Relaxed point defects in AgCdAlS3 (Cm)

Each is one defect in a periodic cell, named by the atoms that it adds and removes. Nearby atoms may have rearranged, and its site needn't be the most stable one. Unless it was free, the lattice is the bulk crystal's, which may come from another functional.

Cd in place of one Ag atom (Ag7Al8Cd9S24, charge +1), loosely relaxed in r2SCAN+rVV10:
48
Lattice="-2.5259 -7.7215 5.2541 -2.5259 7.7215 5.2541 -10.7369 0 -5.1113" pbc="T T T"
S -11.381 -1.97 -3.67
S -11.384 1.969 -3.67
S -8.033 -1.937 -2.081
S -8.035 1.933 -2.083
Al -10.235 -1.925 -1.752
Al -10.236 1.921 -1.753
S -10.775 -3.846 -0.563
S -10.77 -0.003 -0.573
S -10.774 3.842 -0.563
Ag -6.586 -1.929 0.007
Cd -0.034 0.001 0.012
Ag -6.593 1.925 0.006
Ag -13.213 -3.801 0.064
Ag -13.202 -0.005 0.088
Ag -13.21 3.802 0.069
S -7.267 -3.855 1.51
S -7.263 -0.003 1.507
S -7.266 3.852 1.51
S -13.901 -1.918 1.6
S -13.897 1.913 1.598
Cd -3.167 -1.933 1.728
Cd -3.169 1.93 1.726
Cd -9.733 -3.835 1.812
Cd -9.732 -0.002 1.806
Cd -9.732 3.83 1.811
S -3.935 -3.877 3.12
S -3.926 -0.001 3.131
S -3.934 3.871 3.124
S -10.575 -1.918 3.21
S -10.574 1.914 3.21
Al -6.159 -3.859 3.407
Al -6.153 -0.003 3.405
Al -6.158 3.855 3.407
Al -12.784 -1.957 3.49
Al -12.784 1.953 3.49
S -6.672 -5.794 4.613
S -6.671 -1.931 4.608
S -6.671 1.926 4.606
S -6.669 5.789 4.614
S -13.341 -0.002 4.72
Ag -9.102 -1.953 5.269
Ag -9.103 1.949 5.271
S -9.746 -0.003 6.761
Cd -5.636 -1.96 6.945
Cd -5.632 1.955 6.943
Cd -12.201 -0.003 7.087
S -6.443 -0.001 8.377
Al -8.691 -0.002 8.687

Cd in place of one Al atom (Ag8Al7Cd9S24, charge -1), loosely relaxed in r2SCAN+rVV10:
48
Lattice="-2.5259 -7.7215 5.2541 -2.5259 7.7215 5.2541 -10.7369 0 -5.1113" pbc="T T T"
S -11.384 -1.921 -3.625
S -11.383 1.915 -3.626
S -8.065 -1.906 -2.05
S -8.064 1.901 -2.049
Al -10.27 -1.931 -1.74
Al -10.27 1.926 -1.741
S -10.756 -3.891 -0.57
S -10.753 3.884 -0.57
S -10.786 -0.003 -0.536
Ag -6.648 -1.986 0.034
Ag -6.652 1.99 0.039
Ag -13.191 -3.939 0.072
Ag -13.187 3.936 0.073
S -13.865 -1.983 1.535
S -7.246 0 1.503
S -13.862 1.978 1.534
S -7.27 -3.889 1.567
S -7.27 3.896 1.566
Cd -9.732 -3.922 1.798
Cd -3.124 -1.984 1.757
Cd -9.709 -0.002 1.814
Cd -3.123 1.982 1.757
Cd -9.732 3.914 1.801
S -10.564 -1.961 3.13
S -3.923 -0.001 3.1
S -10.562 1.954 3.136
S -3.943 -3.898 3.153
S -3.942 3.896 3.154
Al -12.774 -1.932 3.439
Al -6.136 0 3.407
Al -12.773 1.926 3.439
Al -6.162 -3.827 3.477
Al -6.161 3.828 3.475
S -6.665 -1.883 4.626
S -13.297 -0.003 4.615
S -6.662 1.883 4.624
S -6.747 -5.582 4.756
S -6.744 5.583 4.754
Ag -9.114 -1.973 5.214
Ag -2.51 -0.004 5.198
Ag -9.108 1.981 5.223
Ag -15.702 -0.004 5.406
S -9.919 0.001 6.517
Cd -5.608 -1.919 6.978
Cd -12.299 -0.003 7.011
Cd -5.603 1.917 6.976
S -6.252 0 8.383
Cd -8.737 0.002 8.671

Al in place of one S atom (Ag8Al9Cd8S23, charge +1), relaxed in r2SCAN+rVV10:
48
Lattice="-2.5259 -7.7215 5.2541 -2.5259 7.7215 5.2541 -10.7369 0 -5.1113" pbc="T T T"
Ag -10.693 0.014 -4.877
S -11.373 -2 -3.596
S -11.433 1.982 -3.575
S -8.044 1.822 -2.061
S -8.098 -1.877 -1.909
Al -10.299 -1.943 -1.68
Al -10.26 1.916 -1.725
S -10.818 -3.914 -0.56
S -10.725 3.889 -0.551
S -10.833 0.009 -0.532
Ag -6.614 2.126 0.024
Ag -13.18 3.919 0.007
Ag -13.227 -3.935 0.086
Ag -6.6 -1.979 0.143
Ag -13.242 -0.014 0.163
S -13.894 -1.99 1.55
S -7.213 0.124 1.496
S -13.863 2.003 1.513
S -7.353 -3.914 1.623
Cd -9.684 0.019 1.736
Cd -3.171 1.902 1.713
S -7.381 4.19 1.691
Cd -9.868 -3.957 1.783
Cd -3.075 -1.928 1.911
Cd -10.008 3.931 1.877
S -3.936 -3.92 3.146
S -10.613 -1.904 3.093
S -3.953 3.876 3.087
S -3.949 0.03 3.197
S -10.597 1.871 3.194
Al -6.157 0.014 3.422
Al -6.125 -3.94 3.459
Al -12.838 -1.904 3.472
Al -12.836 1.919 3.452
Al -6.109 3.91 3.576
S -6.687 -5.882 4.585
S -6.627 -1.95 4.637
S -13.464 0.016 4.572
S -6.691 1.931 4.659
Ag -8.996 -2.571 4.782
S -6.628 5.775 4.809
Ag -9.088 2.365 5.088
Al -9.953 -1.091 6.915
Cd -12.284 -0.075 6.863
Cd -5.599 -1.878 7.035
Cd -5.566 1.915 7.007
S -6.243 0.027 8.523
Al -8.445 -0.127 8.693

Al in place of one S atom (Ag8Al9Cd8S23, charge +3), loosely relaxed in r2SCAN+rVV10:
48
Lattice="-2.5259 -7.7215 5.2541 -2.5259 7.7215 5.2541 -10.7369 0 -5.1113" pbc="T T T"
S -11.227 -1.898 -3.675
S -11.292 1.919 -3.733
S -7.887 -1.95 -2.11
S -8.027 2.025 -1.995
Al -10.271 1.944 -1.796
Al -10.234 -1.898 -1.723
S -10.855 3.885 -0.682
S -10.709 -3.833 -0.588
S -10.708 0.017 -0.565
Ag -6.574 2.016 0.035
Ag -13.135 -3.82 0.119
Ag -6.542 -2.015 0.148
Ag -13.141 0.03 0.063
S -13.884 -1.887 1.525
S -7.203 0.073 1.462
S -13.878 1.939 1.543
S -7.288 -3.963 1.583
Cd -10.08 3.673 1.647
Cd -10.259 -7.544 1.685
Cd -3.001 1.905 1.745
Cd -9.775 -3.792 1.781
Cd -9.668 -0.033 1.78
S -7.465 4.161 1.797
Cd -2.907 -1.957 2.006
Al -8.025 6.137 2.836
S -3.894 0.023 3.132
S -3.904 3.859 3.059
S -3.878 -3.92 3.172
S -10.555 -1.888 3.224
S -10.571 1.846 3.216
Al -6.079 -3.846 3.436
Al -12.785 -1.916 3.413
Al -6.105 -0.022 3.382
Al -12.801 1.955 3.445
Al -6.245 -7.619 3.496
Al -6.04 3.78 3.558
S -6.646 -1.929 4.597
S -13.384 0.012 4.574
S -6.635 1.865 4.636
S -6.687 -5.716 4.678
S -6.574 5.705 4.794
Ag -9.002 2.362 5.037
Ag -9.002 -2.47 5.052
Ag -2.548 3.861 5.172
Cd -5.598 -1.917 6.959
Cd -5.584 1.92 7.003
S -6.623 -0.006 8.25
Ag -5.157 0.005 10.313

Al in place of one S atom (Ag8Al9Cd8S23, charge +5), loosely relaxed in r2SCAN+rVV10:
48
Lattice="-2.5259 -7.7215 5.2541 -2.5259 7.7215 5.2541 -10.7369 0 -5.1113" pbc="T T T"
S -11.567 -1.875 -3.381
Al -10.032 -2.731 -1.987
S -8.057 -1.879 -2
S -8.074 1.895 -2.008
Al -10.047 2.756 -2.003
S -10.703 -4.104 -0.392
S -10.705 4.105 -0.379
Ag -13.058 -3.681 0.079
Ag -6.61 -1.957 0.068
Ag -6.626 1.958 0.054
Ag -13.065 3.687 0.092
S -7.055 -3.927 1.482
S -7.053 3.928 1.476
Cd -3.605 -2.25 1.586
S -7.095 0.003 1.552
Cd -3.576 2.254 1.591
S -13.857 -2.056 1.683
S -0.835 1.856 1.73
S -13.85 2.01 1.655
Cd -9.443 -3.946 1.934
Cd -9.439 3.949 1.936
Cd -9.364 0.003 2.463
Al -1.546 -0.01 2.66
S -3.733 -0.002 3.005
S -10.548 -2.023 3.162
S -10.546 2.03 3.163
S -3.877 -3.951 3.299
S -3.878 3.952 3.303
Al -6.115 -3.87 3.457
Al -6.139 0.003 3.519
Al -6.115 3.87 3.452
Al -12.722 -1.792 3.574
Al -12.723 1.792 3.557
S -6.756 -5.807 4.53
S -6.751 5.812 4.519
S -6.566 -1.923 4.662
S -6.572 1.927 4.66
S -13.362 0.004 4.774
Ag -9.034 -1.826 5.186
Ag -9.04 1.826 5.189
Ag -2.924 -0.034 5.369
S -9.79 0 6.731
Cd -5.635 -1.9 7.046
Cd -5.623 1.907 7.038
Cd -12.222 0.009 7.059
S -6.439 0.007 8.44
Al -8.665 0.007 8.615
Ag -5.06 -0.005 10.482

Al in place of one S atom (Ag8Al9Cd8S23, charge -1), relaxed in r2SCAN+rVV10:
48
Lattice="-2.5259 -7.7215 5.2541 -2.5259 7.7215 5.2541 -10.7369 0 -5.1113" pbc="T T T"
Ag -10.568 -0.003 -5.014
S -11.342 -1.94 -3.561
S -11.402 1.902 -3.568
Cd -7.122 -0.051 -3.233
S -8.078 1.911 -1.893
S -8.123 -1.956 -1.764
Al -10.292 1.952 -1.675
Al -10.31 -1.983 -1.623
S -10.861 -3.985 -0.557
S -10.854 0.012 -0.514
S -10.778 3.933 -0.531
Ag -13.262 -3.934 0.145
Ag -13.227 3.921 0.074
Ag -6.655 2.297 0.215
Ag -6.596 -2.089 0.275
S -7.188 -4.259 1.46
S -7.225 0.093 1.468
S -7.271 4.397 1.599
Cd -9.68 -4.133 1.719
Cd -9.726 0.068 1.782
Cd -3.142 1.961 1.756
Cd -9.79 4.057 1.859
Cd -3.047 -1.999 1.968
S -10.668 -2.066 2.806
S -10.581 2.012 3.114
S -3.967 3.912 3.124
S -3.911 -4.023 3.155
S -3.942 0.027 3.153
Al -6.123 -4.039 3.395
Al -12.83 -1.907 3.415
Al -6.162 0.01 3.4
Al -12.809 1.884 3.41
Al -6.166 3.969 3.519
Al -6.097 7.582 3.53
Ag -8.965 -1.253 4.442
S -6.575 -2.036 4.479
S -13.274 -0.008 4.612
S -6.716 1.963 4.552
S -6.729 -5.849 4.685
S -6.628 5.722 4.916
Ag -2.535 -0.052 5.265
Ag -9.193 1.314 5.29
S -3.203 1.962 6.627
S -3.294 -1.992 6.673
Al -9.818 -0.739 6.71
Cd -5.68 1.81 6.923
Cd -5.781 -1.852 6.954
S -6.353 0 8.554

Al in place of one S atom (Ag8Al9Cd8S23, charge -3), loosely relaxed in r2SCAN+rVV10:
48
Lattice="-2.5259 -7.7215 5.2541 -2.5259 7.7215 5.2541 -10.7369 0 -5.1113" pbc="T T T"
Al -10.017 -2.114 -1.958
Al -10.282 1.918 -1.927
Al -10.862 -0.146 -0.735
S -10.717 -3.984 -0.609
S -10.793 3.773 -0.562
Ag -6.67 1.641 -0.113
Ag -6.477 -1.548 -0.001
Ag -0.149 -0.139 0.152
Ag -13.013 -0.185 0.484
S -7.153 3.717 1.447
S -13.783 5.417 1.407
S -7.243 -3.604 1.489
S -7.621 0.044 1.595
Cd -3.081 1.95 1.621
Cd -9.721 -3.695 1.726
Cd -10.253 -0.176 1.692
S -13.974 1.808 1.667
Cd -9.63 3.526 1.683
S -14.028 -2.114 1.764
Cd -9.75 7.644 1.812
S -3.962 -3.553 2.934
S -4.164 0.14 2.919
S -10.532 -5.722 2.993
S -3.986 3.88 3.021
Cd -2.173 -1.463 3.129
S -10.282 5.539 3.065
Al -6.302 0.125 3.332
S -10.582 1.822 3.301
Al -6.13 -3.722 3.386
S -10.623 -2.03 3.424
Al -6.191 3.96 3.419
Al -12.796 1.817 3.544
Al -12.845 -2.004 3.618
S -6.714 -5.696 4.519
S -6.674 -1.827 4.629
S -6.748 2.04 4.63
S -6.573 5.862 4.642
S -13.403 -0.069 4.744
Ag -2.459 -3.728 4.965
Ag -2.497 3.467 4.996
Ag -9.077 -1.929 5.43
Ag -9.174 2.128 5.367
S -3.149 -5.641 6.456
S -9.777 0.088 6.753
Cd -5.737 -1.804 7.04
Cd -5.693 2.136 6.99
S -6.473 0.161 8.384
Al -8.693 0.015 8.673

Al in place of one S atom (Ag8Al9Cd8S23, charge +2, atomic moments summing to 0.4 μB), relaxed in r2SCAN+rVV10:
48
Lattice="-2.5259 -7.7215 5.2541 -2.5259 7.7215 5.2541 -10.7369 0 -5.1113" pbc="T T T"
Ag -10.728 -0.006 -5.068
S -11.336 -1.957 -3.631
S -11.392 1.936 -3.644
S -8.054 1.92 -2.068
S -8.049 -1.938 -1.943
Al -10.282 1.913 -1.755
Al -10.28 -1.933 -1.706
S -10.797 -3.884 -0.568
S -10.782 3.87 -0.591
S -10.795 0.005 -0.548
Ag -6.581 1.901 -0.061
Ag -13.2 -3.896 0.127
Ag -6.574 -1.948 0.13
Ag -13.206 0.014 0.128
S -7.245 0.096 1.519
S -13.866 1.973 1.545
S -7.316 -3.911 1.604
S -13.875 -1.944 1.551
S -7.407 4.161 1.706
Cd -9.956 7.701 1.715
Cd -9.814 -3.88 1.76
Cd -9.716 0 1.753
Cd -3.11 1.909 1.763
Cd -10.06 3.84 1.811
Al -7.554 6.491 1.832
Cd -3.027 -1.928 1.934
S -3.941 3.881 3.087
S -3.907 -3.904 3.17
S -10.599 -1.909 3.151
S -3.938 0.027 3.186
S -10.592 1.855 3.216
Al -6.099 -3.894 3.442
Al -6.143 0.015 3.421
Al -12.825 -1.924 3.47
Al -12.824 1.931 3.472
Al -6.092 3.887 3.57
Al -6.006 7.676 3.575
S -6.674 -5.817 4.631
S -6.623 -1.938 4.633
S -13.393 0.003 4.614
S -6.674 1.933 4.651
S -6.619 5.777 4.799
Ag -8.99 -2.49 4.873
Ag -9.057 2.384 5.062
Ag -2.495 3.899 5.152
Cd -5.577 -1.908 7.005
Cd -5.571 1.956 6.995
S -6.377 0.021 8.393

Al in place of one S atom (Ag8Al9Cd8S23, charge +4, atomic moments summing to 0.5 μB), loosely relaxed in r2SCAN+rVV10:
48
Lattice="-2.5259 -7.7215 5.2541 -2.5259 7.7215 5.2541 -10.7369 0 -5.1113" pbc="T T T"
Cd -7.214 0.006 -3.421
Al -10.125 -2.664 -1.981
S -8.102 -1.899 -1.993
Al -12.065 -0.011 -2.017
S -8.108 1.913 -2
Al -10.128 2.692 -1.998
S -10.755 -4.101 -0.415
S -10.756 4.101 -0.405
Ag -13.147 -3.771 0.103
Ag -6.615 -1.964 0.058
Ag -6.629 1.965 0.053
Ag -13.155 3.788 0.12
Ag -13.254 -0.03 0.252
S -7.101 -3.928 1.481
S -7.1 0.001 1.545
S -7.103 3.931 1.478
Cd -3.501 -2.154 1.618
S -13.847 1.989 1.625
Cd -3.484 2.155 1.621
S -13.859 -2.025 1.65
S -0.835 -1.779 1.703
S -0.833 1.76 1.712
Cd -9.496 -3.937 1.912
Cd -9.497 3.944 1.916
Cd -9.362 0.004 2.444
S -3.756 -0.002 3.028
S -3.887 -3.951 3.241
S -10.547 -2.013 3.17
S -10.544 2.021 3.174
S -3.886 3.947 3.245
Al -6.119 -3.87 3.441
Al -6.118 3.869 3.436
Al -12.733 -1.805 3.547
Al -6.05 0.002 3.483
Al -12.732 1.807 3.532
S -6.751 -5.798 4.544
S -6.745 5.8 4.536
S -6.586 -1.918 4.628
S -6.588 1.921 4.629
S -13.333 0.005 4.76
Ag -9.039 -1.821 5.207
Ag -9.04 1.822 5.211
S -9.827 0.001 6.751
Cd -5.635 -1.899 7
Cd -5.62 1.901 6.995
S -6.46 0.005 8.4
Al -8.685 0.005 8.628
Ag -5.031 -0.008 10.413

Al in place of one S atom (Ag8Al9Cd8S23, charge -2, atomic moments summing to 0.5 μB), relaxed in r2SCAN+rVV10:
48
Lattice="-2.5259 -7.7215 5.2541 -2.5259 7.7215 5.2541 -10.7369 0 -5.1113" pbc="T T T"
Ag -10.519 -0.013 -4.954
S -11.352 -1.945 -3.532
S -11.406 1.903 -3.546
Cd -7.106 -0.044 -3.233
S -8.093 1.901 -1.866
S -8.133 -1.944 -1.749
Al -10.302 1.955 -1.651
Al -10.317 -1.984 -1.597
S -10.862 -3.992 -0.541
S -10.872 0.011 -0.495
S -10.783 3.948 -0.528
Ag -6.64 2.279 0.237
Ag -6.582 -2.095 0.276
S -7.18 -4.258 1.448
S -7.2 0.078 1.468
S -7.245 4.384 1.57
Cd -9.666 -4.158 1.745
Cd -9.699 0.083 1.788
Cd -3.159 1.969 1.758
Cd -3.073 -2.013 1.938
Cd -9.754 4.085 1.864
S -10.684 -2.064 2.765
S -3.901 -4.054 3.128
S -10.584 2.034 3.099
S -3.949 3.937 3.118
S -3.936 0.016 3.154
Al -6.115 -4.041 3.381
Al -12.835 -1.908 3.402
Al -6.159 0.003 3.416
Al -12.805 1.896 3.403
Al -6.158 3.952 3.482
Al -6.106 7.598 3.516
Ag -8.985 -1.247 4.412
S -6.586 -2.048 4.464
S -6.707 1.966 4.529
S -13.262 -0.002 4.597
S -6.722 -5.84 4.685
S -6.63 5.71 4.882
Ag -2.541 -3.95 5.246
Ag -2.501 3.94 5.189
Ag -2.559 -0.046 5.288
Ag -9.194 1.339 5.268
S -3.211 1.981 6.634
S -3.31 -2.008 6.671
Al -9.806 -0.704 6.679
Cd -5.816 -1.789 6.939
Cd -5.707 1.714 6.91
S -6.358 -0.014 8.654

Al in place of one Ag atom (Ag7Al9Cd8S24, charge +2), loosely relaxed in r2SCAN+rVV10:
48
Lattice="-2.5259 -7.7215 5.2541 -2.5259 7.7215 5.2541 -10.7369 0 -5.1113" pbc="T T T"
S -11.301 -1.819 -3.801
S -11.302 1.815 -3.803
S -7.991 -1.949 -2.132
S -7.994 1.943 -2.131
Al -10.181 -1.88 -1.794
Al -10.185 1.875 -1.796
S -10.807 -3.773 -0.609
S -10.763 -0.003 -0.595
S -10.806 3.769 -0.609
Ag -6.593 -1.925 -0.003
Ag -6.597 1.921 -0.001
Ag -13.201 -0.008 0.1
Al -0.037 -0.001 0.071
S -7.296 -3.827 1.521
S -7.274 -0.003 1.506
S -7.293 3.827 1.52
S -13.911 -1.937 1.587
S -13.908 1.928 1.585
Cd -3.162 -1.92 1.7
Cd -3.165 1.92 1.701
Cd -9.765 -3.755 1.809
Cd -9.742 -0.003 1.826
Cd -9.762 3.749 1.805
S -3.93 -3.864 3.09
S -3.903 -0.001 3.127
S -3.93 3.862 3.095
S -10.637 -1.879 3.269
S -10.635 1.875 3.269
Al -6.161 -3.831 3.403
Al -6.146 -0.002 3.4
Al -6.161 3.827 3.404
Al -12.847 -1.996 3.503
Al -12.845 1.993 3.501
S -6.667 -5.775 4.613
S -6.668 -1.913 4.626
S -6.67 1.908 4.626
S -6.664 5.773 4.61
S -13.576 -0.003 4.776
Ag -2.51 -3.816 5.167
Ag -2.507 3.817 5.175
Ag -9.105 -1.989 5.286
Ag -9.107 1.988 5.289
S -9.633 -0.002 6.79
Cd -5.638 -1.942 6.964
Cd -5.635 1.938 6.961
Cd -12.108 -0.004 7.086
S -6.307 -0.002 8.622
Al -8.647 0 8.757

Al in place of one Cd atom (Ag8Al9Cd7S24, charge +1), relaxed in r2SCAN+rVV10:
48
Lattice="-2.5259 -7.7215 5.2541 -2.5259 7.7215 5.2541 -10.7369 0 -5.1113" pbc="T T T"
S -11.355 -1.949 -3.728
S -11.355 1.944 -3.729
Al -7.288 -0.003 -3.44
S -7.992 -1.796 -2.243
S -7.993 1.789 -2.242
Al -10.256 -1.887 -1.831
Al -10.256 1.88 -1.831
S -10.723 -3.786 -0.562
S -10.759 -0.004 -0.586
S -10.721 3.779 -0.561
Ag -6.624 -1.887 -0.046
Ag -6.624 1.887 -0.043
Ag -13.186 -3.753 0.135
Ag -13.22 -0.005 0.076
Ag -13.184 3.75 0.134
S -7.205 -3.849 1.483
S -7.288 0 1.515
S -7.205 3.852 1.482
S -13.909 -1.867 1.687
Cd -3.101 -1.93 1.719
S -13.908 1.861 1.684
Cd -3.101 1.933 1.72
Cd -9.663 -3.837 1.793
Cd -9.759 -0.005 1.818
Cd -9.661 3.828 1.793
S -3.935 0.001 3.112
S -3.915 -3.833 3.165
S -10.554 -1.959 3.211
S -10.553 1.95 3.212
S -3.914 3.835 3.165
Al -6.14 -3.832 3.42
Al -6.156 0 3.418
Al -6.14 3.832 3.419
Al -12.762 -1.977 3.554
Al -12.762 1.972 3.552
S -6.7 -5.766 4.613
S -6.698 -1.916 4.634
S -6.698 1.916 4.633
S -6.7 5.766 4.612
S -13.203 -0.002 4.89
Ag -9.144 -1.846 5.315
Ag -9.143 1.853 5.317
S -10.096 0.001 6.862
Cd -5.661 -1.951 7.007
Cd -5.66 1.953 7.007
S -6.568 0.001 8.329
Al -8.777 0 8.706
Ag -5.023 -0.002 10.38
